Relaxed structures: amorphous Si62Sr38 oxynitride with 6% N

A learned potential made each cell by melting and quenching, and DFT then relaxed it at 0 K.

A cell of the glass, with its volume free (N4O57Si24Sr15), relaxed in r2SCAN+rVV10:
100
Lattice="11.4792 0 0 0 11.4792 0 0 0 11.4792" pbc="T T T"
Si 4.929 5.826 0.113
O 1.819 3.788 0.186
Si 0.767 5.042 0.21
O 6.575 6.153 0.232
O 1.526 1.242 0.291
O 1.639 6.346 0.399
O 4.6 7.418 0.44
O 9.51 10.177 0.39
O 3.882 2.233 0.526
Si 6.263 7.803 0.457
O 7.982 0.916 0.723
Si 5.173 3.196 0.825
Sr 2.403 8.644 0.825
Si 2.303 2.483 1.024
O 10.527 1.017 1.073
O 4.504 4.695 1.201
Si 9.197 0.027 1.338
Sr 8.362 3.461 1.423
O 11.269 4.681 1.477
O 6.754 8.648 1.671
Sr 6.143 11.067 1.947
O 5.977 2.575 2.089
O 3.791 10.653 2.384
O 9.094 5.719 2.476
O 2.247 2.678 2.579
Sr 2.396 5.181 2.735
O 8.862 10.999 2.819
Si 10.513 5.108 2.919
O 3 7.435 3.05
Sr 7.954 7.539 3.419
O 10.091 3.598 3.548
Si 6.147 2.432 3.74
O 5.614 6.747 3.74
N 0.071 5.921 3.921
Si 3.395 10.328 3.909
O 6.367 0.901 4.048
O 7.585 3.249 4.016
Si 4.247 7.513 4.047
O 1.85 10.04 4.121
O 4.997 3.334 4.367
Sr 0.268 8.418 4.368
O 4.476 9.113 4.435
Si 9.065 3.215 4.761
Sr 2.906 2.4 4.851
O 3.776 0.035 5.058
O 2.144 4.608 5.093
Sr 8.217 11.261 5.209
Si 0.836 5.506 5.391
O 9.568 8.562 5.368
O 9.468 1.863 5.491
Sr 6.16 5.039 5.649
O 3.904 6.854 5.597
O 7.55 7.026 5.794
O 8.859 4.428 5.869
N 1.136 6.976 6.243
O 11.385 4.534 6.394
Si 4.637 0.133 6.458
Si 8.857 7.658 6.521
O 6.008 10.821 6.484
Sr 5.775 8.402 6.624
O 4.692 1.763 6.683
Si 2.704 7.114 6.697
Si 9.934 4.969 7.004
O 3.121 8.618 7.244
Sr 10.779 1.602 7.498
N 9.637 6.52 7.533
O 8.147 8.817 7.537
O 9.293 11.287 7.609
O 3.572 11.117 7.693
O 6.669 3.317 7.89
O 5.577 6.122 7.896
Si 5.206 2.644 8
O 4.093 3.879 8.011
O 2.917 6.216 8.09
O 9.878 3.905 8.29
Si 3.503 9.638 8.432
Si 8.75 10.037 8.432
Si 4.273 5.423 8.509
O 5.097 9.336 8.795
Sr 0.307 7.26 9.023
O 5.12 1.645 9.237
Sr 7.445 5.297 9.321
O 7.471 10.579 9.326
O 9.902 9.341 9.371
O 2.636 9.623 9.751
Sr 7.429 1.638 9.933
Si 10.332 3.715 9.898
N 11.035 2.217 10
Si 6.158 9.82 9.952
O 4.41 5.421 10.139
Sr 3.463 0.445 10.33
O 11.355 5.002 10.282
O 6.731 8.387 10.495
O 0.008 11.143 10.452
O 8.931 3.888 10.649
Si 10.651 9.769 10.793
O 5.454 10.726 11.044
Si 11.44 1.122 11.191
O 6.266 3.441 11.189
O 0.137 8.573 11.153

A cell of the glass, with its volume free (N4O59Si25Sr15), relaxed in r2SCAN+rVV10:
103
Lattice="11.4526 0 0 0 11.4526 0 0 0 11.4526" pbc="T T T"
N 2.019 4.916 0.108
Si 3.619 5.7 0.148
Si 2.085 3.183 0.249
O 10.662 9.065 0.232
O 7.765 1.641 0.301
Si 0.89 0.569 0.368
O 0.717 2.25 0.377
O 11.193 6.511 0.428
Sr 4.359 0.842 0.474
Sr 6.527 5.451 0.462
O 1.71 8.257 0.83
O 4.316 9.776 0.819
Sr 9.78 3.044 1.008
Si 0.171 7.963 1.082
O 3.129 2.717 1.332
O 6.695 10.885 1.271
O 4.285 5.685 1.578
O 6.486 8.233 1.629
Si 5.631 9.663 1.675
O 0.671 0.094 1.954
O 9.575 0.772 2.201
Sr 9.353 9.698 2.319
O 6.343 3.842 2.358
O 7.664 6.07 2.632
O 11.193 8.128 2.616
Sr 7.345 1.575 2.842
Si 10.989 0.794 2.936
O 5.02 1.099 2.942
Sr 2.466 9.198 2.955
Si 6.94 7.496 3.053
O 11.397 2.33 3.201
Sr 3.854 3.962 3.234
O 8.781 3.698 3.286
Si 7.429 4.559 3.301
O 5.207 9.925 3.257
O 1.314 4.638 3.737
O 5.627 7.029 3.831
O 7.973 8.463 3.759
Si 4.958 11.389 4.046
O 10.773 11.206 4.177
Si 0.832 3.232 4.293
O 2.216 2.286 4.434
O 3.167 7.6 4.717
O 6.427 0.028 4.941
O 6.908 4.598 4.863
Sr 0.445 6.702 5.032
N 3.57 11.335 4.956
Si 4.653 7.196 5.137
O 1.001 9.322 5.077
Si 2.514 1.055 5.462
Si 0.164 10.614 5.463
O 11.45 3.217 5.656
O 4.71 5.666 5.812
O 1.114 0.392 5.958
O 5.033 3.111 5.999
Sr 9.13 3.747 5.961
Sr 7.744 8.948 6.044
Si 5.862 4.553 6.139
O 9.528 6.092 6.188
O 5.364 8.221 6.158
Si 6.773 0.558 6.477
O 7.786 1.768 6.488
O 10.528 10.366 6.647
Sr 3.07 9.412 6.692
O 2.901 1.877 6.897
O 1.066 5.638 7.123
Si 4.472 2.154 7.208
N 5.355 0.767 7.412
O 6.604 4.674 7.532
O 10.596 7.976 7.483
O 7.183 10.739 7.502
Si 9.376 6.861 7.594
Sr 0.762 3.276 7.858
O 7.93 7.53 7.852
Si 11.068 9.454 7.945
O 3.084 7.379 7.957
Si 2.047 6.216 8.229
O 1.15 9.636 8.287
Sr 5.507 7.18 8.389
O 9.677 3.405 8.453
O 4.69 2.907 8.64
O 2.909 4.805 8.601
Si 5.85 10.971 8.593
O 4.845 9.728 8.679
Sr 7.327 2.603 9.026
O 9.717 6.037 8.963
O 10.076 9.897 9.163
Si 3.691 3.784 9.543
Si 9.665 4.566 9.574
O 1.2 6.588 9.621
N 6.341 0.233 10.025
O 2.605 2.73 10.161
Sr 2.83 9.049 10.279
O 11.151 4.422 10.358
O 8.475 4.341 10.657
O 4.565 4.43 10.735
O 4.07 6.904 10.651
Si 10.149 10.256 10.703
Si 0.665 5.678 10.847
O 11.016 0.148 10.97
O 2.234 0.001 11.248
O 8.649 10.537 11.237
Si 7.383 0.132 11.316

A cell of the glass, with its volume free (N4O59Si25Sr15), relaxed in r2SCAN+rVV10:
103
Lattice="11.4911 0 0 0 11.4911 0 0 0 11.4911" pbc="T T T"
O 8.848 1.457 0.225
O 2.907 5.788 0.498
Si 11.001 4.038 0.591
O 0 5.606 0.621
O 4.569 8.51 0.624
O 6.334 0.918 0.727
O 0.658 2.978 1.023
Sr 7.377 8.334 1.155
Si 7.915 0.706 1.267
O 8.332 10.673 1.501
O 9.744 4.03 1.625
O 3.174 2.731 1.926
O 11.485 10.176 1.955
Sr 4.3 4.918 2.105
O 1.596 0.71 2.167
Si 1.658 2.34 2.186
Si 4.049 8.786 2.177
N 2.721 9.81 2.203
O 6.274 6.533 2.317
Sr 4.284 0.573 2.414
Sr 1.392 7.127 2.43
N 6.854 3.941 2.602
O 7.982 1.395 2.758
O 3.749 7.341 2.769
O 5.352 9.637 2.828
Si 1.34 10.618 2.785
Si 9.695 4.651 3.157
O 8.713 5.931 3.222
Si 7.044 5.53 3.274
Si 7.656 2.803 3.506
O 11.227 5.109 3.455
O 1.066 2.783 3.665
O 7.752 8.952 3.736
Sr 9.587 10.567 3.745
O 2.323 5.096 3.906
O 9.11 3.423 4.065
Si 0.972 4.328 4.244
Si 6.339 9.59 4.187
N 1.147 10.657 4.46
O 6.639 11.201 4.562
O 4.476 1.178 4.813
O 1.876 7.912 4.754
O 6.938 2.328 4.909
O 6.626 5.621 4.854
Sr 4.047 6.63 4.994
Si 5.992 1.029 5.293
Si 1.717 9.356 5.377
N 5.66 8.766 5.466
O 0.416 4.181 5.762
Sr 8.135 7.535 5.782
Sr 2.316 0.912 5.938
O 9.685 9.441 5.95
O 3.159 9.811 6.194
O 9.487 5.517 6.26
Sr 7.418 4.109 6.746
Si 4.643 9.23 6.685
Si 10.943 5.179 6.805
O 0.769 9.288 6.756
O 6.222 1.078 6.916
O 4.027 5.175 7.027
Si 10.725 9.744 7.103
O 0.553 6.237 7.256
O 4.253 7.758 7.418
O 10.869 11.333 7.438
Sr 1.961 4.152 7.811
O 5.242 10.307 7.76
O 3.746 1.044 7.901
O 1.141 1.806 7.944
Si 5.206 0.434 8.03
O 10.82 4.069 8.047
Si 4.583 6.254 8.053
O 6.189 5.954 8.29
Sr 1.794 7.927 8.479
O 10.447 8.953 8.528
Si 0.007 0.846 8.561
O 8.238 7.456 8.644
O 8.33 3.602 8.971
O 10.211 1.707 9.063
Si 9.879 3.297 9.122
O 3.734 6.314 9.442
O 5.792 0.861 9.52
Si 7.003 6.766 9.509
Si 9.537 7.999 9.514
O 3.557 9.249 9.786
O 0.621 0.047 9.853
O 1.338 5.666 9.875
O 10.426 6.667 9.854
O 5.911 7.891 9.893
Sr 2.671 1.617 9.98
O 3.187 3.853 10.014
Si 2.875 5.342 10.486
O 10.39 3.754 10.634
Si 4.897 8.935 10.572
O 7.433 5.988 10.804
Si 0.258 6.529 10.772
O 9.087 8.773 10.823
O 6.001 10.148 10.861
Si 5.513 0.189 10.98
O 0.866 7.955 11.13
Sr 1.988 10.055 11.344
Sr 10.149 10.867 11.312
O 3.977 0.264 11.433
Sr 7.726 3.718 11.43

A cell of the glass, with its volume free (N4O59Si25Sr15), relaxed in r2SCAN+rVV10:
103
Lattice="11.397 0 0 0 11.397 0 0 0 11.397" pbc="T T T"
O 5.05 5.8 0.066
O 6.554 10.604 0.062
O 0.793 8.687 0.261
Sr 5.414 8.23 0.542
O 9.801 11.005 0.547
N 6.254 3.39 0.618
O 7.83 8.24 0.69
O 0.965 5.935 0.771
Sr 4.531 0.335 0.89
O 8.561 1.92 1.093
Sr 10.355 4.45 1.081
Si 5.195 4.573 1.132
O 10.19 7.423 1.102
Si 0.404 7.336 1.171
O 3.64 3.98 1.318
Sr 0.805 11.093 1.476
Si 7.1 2.473 1.733
N 8.248 5.748 1.779
Si 8.643 7.375 1.801
Sr 7.786 10.425 2.122
O 6.281 1.224 2.384
O 1.235 3.474 2.424
Si 2.698 4.208 2.576
O 5.668 5.209 2.62
O 5.35 9.745 2.569
O 0.842 7.742 2.739
O 2.921 10.876 2.878
Si 7.315 5.076 2.995
O 7.528 3.403 3.068
O 2.627 5.746 3.055
O 8.7 8.256 3.164
O 11.096 1.519 3.26
O 3.359 8.238 3.444
Si 2.157 7.194 3.537
Si 4.014 9.793 3.468
Si 0.189 3.048 3.645
O 10.419 4.09 3.745
O 11.145 10.433 3.688
O 3.399 3.436 3.86
O 8.673 0.293 4.031
Si 10.26 0.319 4.113
O 7.596 5.615 4.489
Sr 5.473 1.888 4.651
Sr 10.47 8.273 4.692
O 1.085 2.892 5.004
O 4.293 10.168 5.021
Sr 1.909 0.14 5.116
O 1.589 6.98 5.077
Si 2.65 3.253 5.331
O 10.678 0.66 5.707
Sr 8.906 3.953 5.685
Sr 6.979 10.264 5.7
O 3.333 1.973 5.935
Sr 5.856 6.188 5.963
O 6.305 3.601 6.111
O 2.725 4.695 6.073
O 9.324 9.778 6.159
Si 2.331 6.25 6.355
O 3.647 7 6.83
O 1.533 9.937 6.815
Si 9.788 11.165 6.776
O 5.491 0.366 6.925
O 6.366 8.369 7.006
O 8.454 0.657 7.195
Sr 3.972 9.409 7.355
O 9.831 5.037 7.583
O 1.256 6.23 7.573
Si 6.103 3.562 7.707
Si 0.614 9.961 8.111
O 10.704 10.933 8.104
Si 4.837 1.053 8.205
O 4.823 2.68 8.216
O 7.474 2.868 8.317
O 5.899 5.055 8.268
O 11.308 8.481 8.291
O 10.028 2.219 8.391
Si 8.518 1.656 8.516
O 3.375 0.409 8.566
Si 6.681 8.329 8.615
Si 0.686 7.143 8.763
O 1.114 1.489 8.979
O 7.235 9.9 8.976
Si 10.347 4.927 9.075
O 7.865 7.395 9.139
O 0.299 3.933 9.32
Sr 3.922 5.956 9.341
O 5.24 8.082 9.344
Si 11.263 2.386 9.435
O 5.657 0.631 9.557
O 10.975 6.392 9.62
O 2.021 7.642 9.61
N 1.48 10.262 9.561
Si 2.16 0.462 9.682
N 8.324 0.776 9.957
Si 6.926 11.131 10.015
O 9.393 4.451 10.267
Sr 9.429 8.796 10.331
Sr 7.294 5.351 10.405
Si 2.033 9.007 10.597
O 10.687 1.902 10.914
O 2.429 0.806 11.203
Si 9.327 1.025 11.347
O 3.349 9.35 11.375

A cell of the glass, with its volume free (N2O58Si23Sr15), relaxed in r2SCAN+rVV10:
98
Lattice="11.2521 0 0 0 11.2521 0 0 0 11.2521" pbc="T T T"
O 10.017 0.693 0.056
Si 0.34 0.373 0.192
Sr 6.104 6.772 0.361
Si 1.205 3.205 0.872
Sr 8.68 2.646 0.963
O 10.959 3.797 1.043
Sr 9.993 6.089 0.994
O 2.666 6.457 1.343
Si 5.724 9.851 1.37
O 5.095 4.504 1.539
O 7.763 5.003 1.565
O 4.617 8.695 1.641
Sr 4.527 1.974 1.7
Sr 2.206 8.963 1.695
O 7.107 8.894 1.822
O 0.532 11.231 1.833
O 2.17 2.936 2.106
O 9.169 10.425 2.207
Si 6.489 4.336 2.34
O 5.651 11.017 2.515
O 6.795 2.786 2.745
Si 10.492 11.227 2.768
O 9.204 7.793 2.898
O 0.513 7.872 2.878
Si 8.302 9.153 2.873
Sr 3.268 4.923 3.104
O 10.007 1.489 3.191
O 6.06 5.226 3.712
Si 10.569 7.495 3.8
Sr 7.242 0.837 4.094
Sr 5.224 8.793 4.086
O 3.027 9.701 4.096
O 10.889 10.501 4.123
O 9.404 3.669 4.234
O 10.616 5.912 4.179
O 3.636 2.657 4.349
O 7.76 9.59 4.3
Si 10.491 2.479 4.455
O 0.778 3.004 4.497
O 1.878 0.704 4.965
O 8.166 6.048 5.003
Si 2.227 2.29 5.054
Si 9.494 5.09 5.069
Si 6.634 5.498 5.201
O 3.203 6.023 5.291
O 10.313 8.245 5.257
Si 2.44 10.484 5.338
Si 10.906 9.729 5.505
O 10.186 1.651 5.803
O 5.714 6.758 5.762
O 1.161 9.665 6.038
O 6.643 4.289 6.217
O 5.782 9.566 6.319
O 6.769 1.122 6.356
Sr 1.164 5.111 6.422
Si 4.179 6.574 6.415
O 9.975 4.785 6.534
O 2.354 2.845 6.573
Sr 4.858 2.773 6.598
O 9.954 10.469 6.593
Sr 7.983 8.795 6.696
O 3.407 10.636 6.655
O 3.746 8.038 6.963
Si 10.267 0.774 7.185
Si 4.473 9.499 7.197
O 4.234 5.493 7.638
Si 7.307 1.09 7.847
O 0.334 0.72 8.036
O 8.932 1.196 8.018
O 0.742 6.997 7.975
Sr 8.142 4.624 8.187
O 8.058 7.014 8.183
O 6.715 2.451 8.579
Sr 0.892 9.357 8.614
O 0.789 4.464 8.737
O 6.895 11.024 8.735
O 4.61 9.658 8.799
Sr 2.025 2.333 8.947
O 9.772 8.819 9.038
Si 0.379 5.955 9.132
Si 4.712 5.196 9.188
O 4.465 3.571 9.285
Si 9.033 7.415 9.389
N 4.551 1.03 9.549
O 6.213 5.502 9.55
O 10.022 6.047 9.595
Si 5.411 10.839 9.642
Si 5.532 2.361 9.806
O 3.712 6.028 10.179
O 1.072 6.493 10.561
Sr 8.513 10.134 10.702
O 1.047 10.367 10.766
O 8.405 7.56 10.887
O 2.14 4.173 11.137
N 6.016 10.258 11.066
O 1.165 1.783 11.219
O 6.347 2.492 11.167
Si 2.43 5.782 11.183

A cell of the glass, with its volume free (N4O57Si24Sr15), relaxed in r2SCAN+rVV10:
100
Lattice="11.2637 0 0 0 11.2637 0 0 0 11.2637" pbc="T T T"
Sr 8.85 10.497 0.083
Sr 0.904 2.133 0.464
Si 8.055 4.679 0.745
O 6.638 3.906 0.785
O 2.521 9.323 0.819
O 7.96 6.268 0.858
O 4.743 10.752 0.944
O 7.027 0.738 1.032
Si 3.135 10.814 1.122
O 10.967 0.206 1.16
O 2.027 6.756 1.405
O 4.502 7.62 1.422
O 6.956 9.347 1.433
Si 2.974 7.993 1.729
Si 6.225 10.742 1.671
O 9.009 4.004 1.945
Sr 4.883 5.386 2.325
O 9.55 9.581 2.283
O 1.884 2.921 2.404
Sr 0.581 5.183 2.379
Si 10.464 10.836 2.541
O 2.732 11.181 2.65
Sr 6.737 2.396 2.825
Sr 8.243 7.78 2.985
O 2.58 8.607 3.27
O 5.929 11.111 3.269
O 9.577 0.754 3.363
O 4.502 3.038 3.356
Si 2.93 3.342 3.548
Si 8.76 4.648 3.484
N 7.168 5.128 3.567
Si 2.001 10.093 3.607
O 0.397 10.393 3.605
O 9.896 5.728 3.733
O 2.638 4.927 3.761
O 8.91 3.18 4.38
Si 9.784 1.834 4.533
O 0.094 2.157 4.616
O 4.967 6.275 4.635
Si 6.149 10.691 4.845
Si 6.351 5.57 4.995
O 2.596 2.594 5.071
N 6.912 9.27 5.072
O 2.253 10.466 5.159
O 6.892 0.868 5.406
Sr 2.741 6.469 5.613
Si 1.126 2.753 5.706
O 9.315 8.317 5.735
O 4.712 10.954 5.666
O 7.366 6.641 5.829
O 0.642 8.105 5.842
O 9.422 1.086 5.967
O 6.297 4.321 6.013
O 0.803 4.287 6.084
Si 7.684 8.221 6.075
Sr 0.02 10.518 6.206
Sr 4.928 2.449 6.297
Si 3.367 10.305 6.334
Si 10.574 7.633 6.553
O 3.526 8.674 6.602
Si 7.928 1.026 6.695
O 10.301 6.024 6.783
O 0.866 1.88 7.055
Sr 8.153 4.726 7.427
Si 0.256 5.096 7.422
O 7.856 10.886 7.502
O 7.633 2.272 7.617
O 3.898 4.345 7.584
O 7.583 8.359 7.723
O 2.751 10.948 7.653
O 1.432 6.002 7.951
O 10.483 8.386 8.037
O 5.399 9.5 8.007
O 4.647 6.848 8.114
Si 4.174 8.399 8.09
Si 7.019 9.755 8.342
N 10.8 3.896 8.503
Si 0.524 2.431 8.582
Si 4.852 5.304 8.588
N 4.649 2.163 8.953
Si 3.541 3.35 8.992
O 6.365 5.05 8.983
O 1.95 3.008 9.203
O 3.289 8.681 9.382
O 11.245 1.217 9.453
O 10.004 6.185 9.475
Si 10.129 7.832 9.597
Sr 4.445 11.18 9.633
Sr 1.261 10.205 9.812
O 6.858 10.28 9.837
O 3.872 4.798 9.893
Sr 6.782 2.573 10.018
Si 10.327 4.688 10.034
O 8.778 8.454 10.141
Sr 1.949 6.547 10.252
O 0.171 8.228 10.429
O 8.866 4.128 10.596
Sr 6.513 7.769 10.951
O 0.209 4.595 11.142
O 2.587 0.472 11.207
